Relaxed structures from a DFT study of these cases:
- the B-N pair (interstitial B and interstitial N) in Al (Fm-3m); 108-site supercell
- interstitial B in Al (Fm-3m); 108-site supercell
- interstitial N in Al (Fm-3m); 108-site supercell

They can include metastable forms, forms that only their symmetry keeps from distorting, and reference structures, such as a clean host or a free molecule. Many lattices were held, and may come from another functional. Learned potentials proposed many of the starting structures, and made any amorphous part.

A supercell with interstitial B and interstitial N (108 Al, 1 B and 1 N atoms), relaxed in r2SCAN:
110
Lattice="0 0 11.9621 11.9621 0 0 0 11.9621 0" pbc="T T T"
Al 0.002 0.013 0.023
Al 7.983 0.02 0.03
Al 1.964 2.024 0.035
Al 6.014 2.036 0.04
Al 9.981 2.004 0.012
Al 3.975 3.985 0.023
Al 7.982 3.99 0.009
Al 11.955 3.995 0.01
Al 1.984 5.969 0.012
Al 5.983 5.969 0.015
Al 9.976 5.974 0.014
Al 3.967 7.966 0.03
Al 7.99 7.96 0.049
Al 11.96 7.968 0.009
Al 1.952 9.936 0.04
Al 9.98 9.967 0.015
Al 3.979 0.009 0.143
Al 6.004 9.945 0.073
Al 1.979 0.001 2.002
Al 5.994 0.007 2.006
Al 9.98 0.01 2.012
Al 3.986 2.008 2.002
Al 7.99 2.008 2.013
Al 11.96 2.002 2.008
Al 1.985 3.989 2.008
Al 5.978 3.988 2.013
Al 9.969 3.99 1.998
Al 3.978 5.97 2.012
Al 7.975 5.975 2.005
Al 11.959 5.98 1.998
Al 1.98 7.959 2.013
Al 5.98 7.963 2.013
Al 9.975 7.975 2.005
Al -0.001 9.972 2.013
Al 3.98 9.955 2.006
Al 7.986 9.969 2.013
Al 3.977 0.01 3.976
Al 7.983 0.006 3.978
Al 11.955 0.002 3.988
Al 1.989 1.998 3.983
Al 5.975 2.006 3.977
Al 9.972 1.997 3.986
Al 0.002 3.985 3.983
Al 3.985 3.994 3.988
Al 7.982 3.98 3.977
Al 1.99 5.977 3.986
Al 5.985 5.976 3.979
Al 9.975 5.975 3.979
Al 0.007 7.967 3.977
Al 3.982 7.967 3.978
Al 7.978 7.971 3.972
Al 1.982 9.975 3.977
Al 5.98 9.97 3.973
Al 9.973 9.965 3.979
Al 5.981 7.96 5.926
Al 7.99 9.969 5.926
Al 1.977 0.006 5.969
Al 5.994 0.018 5.957
Al 9.976 0.008 5.965
Al 3.981 2.011 5.969
Al 7.981 2.003 5.968
Al 11.958 1.997 5.97
Al 1.99 3.992 5.97
Al 5.985 3.986 5.966
Al 9.979 3.981 5.969
Al 0.006 5.97 5.969
Al 3.979 5.973 5.965
Al 7.976 5.959 5.959
Al 1.984 7.968 5.968
Al 9.99 7.974 5.959
Al 0.001 9.964 5.966
Al 3.969 9.955 5.957
Al 3.982 0.006 7.856
Al 1.96 2.028 7.94
Al 6.011 2.041 7.942
Al 8.063 7.887 7.881
Al 1.946 9.938 7.942
Al 5.948 10.001 7.854
Al 0.003 0.007 7.964
Al 7.984 0.041 7.96
Al 9.974 2.001 7.975
Al 0.004 3.983 7.964
Al 3.98 3.984 7.964
Al 7.986 3.984 7.967
Al 5.974 5.936 7.965
Al 1.986 5.975 7.975
Al 9.984 5.965 7.972
Al 0.004 7.964 7.967
Al 3.947 7.965 7.96
Al 10.014 9.975 7.965
N 7.001 8.949 8.966
Al 1.865 0.01 9.97
Al 9.983 0.016 9.966
Al 6.113 0.075 9.973
Al 0.005 2.013 9.974
Al 7.995 2.03 9.972
Al 3.977 2.123 9.97
Al 1.974 3.982 9.974
Al 5.989 3.978 9.974
Al 9.976 3.987 9.968
Al 7.989 5.941 9.976
Al 0.001 5.974 9.968
Al 3.971 5.967 9.966
Al 5.913 7.904 10.045
Al 1.958 7.955 9.972
Al 10.009 7.96 9.976
Al 3.913 9.837 9.973
Al 0.01 9.96 9.974
Al 8.046 10.037 10.045
B 3.989 11.96 9.986
